Relaxed crystal structures

TlYO2 (R-3m), relaxed in r2SCAN+rVV10:
{"group": "R-3m", "cell": {"a": 3.469, "c": 19.209}, "sites": [["Tl", "3a", 0, 0, 0], ["Y", "3b", 0, 0, 0.5], ["O", "6c", 0, 0, 0.2247]]}

TlGaO2 (Ima2), relaxed in r2SCAN+rVV10:
{"group": "Ima2", "cell": {"a": 5.758, "b": 8.052, "c": 5.341}, "sites": [["Tl", "4b", 0.25, 0.1286, 0], ["Ga", "4b", 0.25, 0.6267, 0.02], ["O", "4a", 0, 0, 0.6282], ["O", "4b", 0.25, 0.669, 0.6811]]}

KGaO2 (Ima2), relaxed in r2SCAN+rVV10:
{"group": "Ima2", "cell": {"a": 5.719, "b": 7.812, "c": 5.44}, "sites": [["K", "4b", 0.25, 0.1373, 0], ["Ga", "4b", 0.25, 0.6281, 0.0157], ["O", "4a", 0, 0, 0.6195], ["O", "4b", 0.25, 0.6653, 0.6812]]}

TlAlO2 (Ima2), relaxed in r2SCAN+rVV10:
{"group": "Ima2", "cell": {"a": 5.632, "b": 7.828, "c": 5.352}, "sites": [["Tl", "4b", 0.25, 0.1252, 0], ["Al", "4b", 0.25, 0.6258, 0.016], ["O", "4a", 0, 0, 0.5886], ["O", "4b", 0.25, 0.6872, 0.7]]}

TlPN2 (I-42d), relaxed in r2SCAN:
{"group": "I-42d", "cell": {"a": 5.286, "c": 7.43}, "sites": [["P", "4a", 0, 0, 0], ["Tl", "4b", 0, 0, 0.5], ["N", "8d", 0.0438, 0.25, 0.125]]}

TlAlO2 (R32), relaxed in r2SCAN+rVV10:
{"group": "R32", "cell": {"a": 5.384, "c": 13.993}, "sites": [["Tl", "6c", 0, 0, 0.3755], ["Al", "6c", 0, 0, 0.1253], ["O", "3a", 0, 0, 0], ["O", "9e", 0.3875, 0, 0.5]]}

TlOCN (Ima2), relaxed in r2SCAN:
{"group": "Ima2", "cell": {"a": 7.18, "b": 6.271, "c": 6.3}, "sites": [["Tl", "4a", 0, 0, 0], ["C", "4b", 0.25, 0.4984, 0.028], ["N", "4b", 0.25, 0.6287, 0.1658], ["O", "4b", 0.25, 0.3648, 0.8891]]}
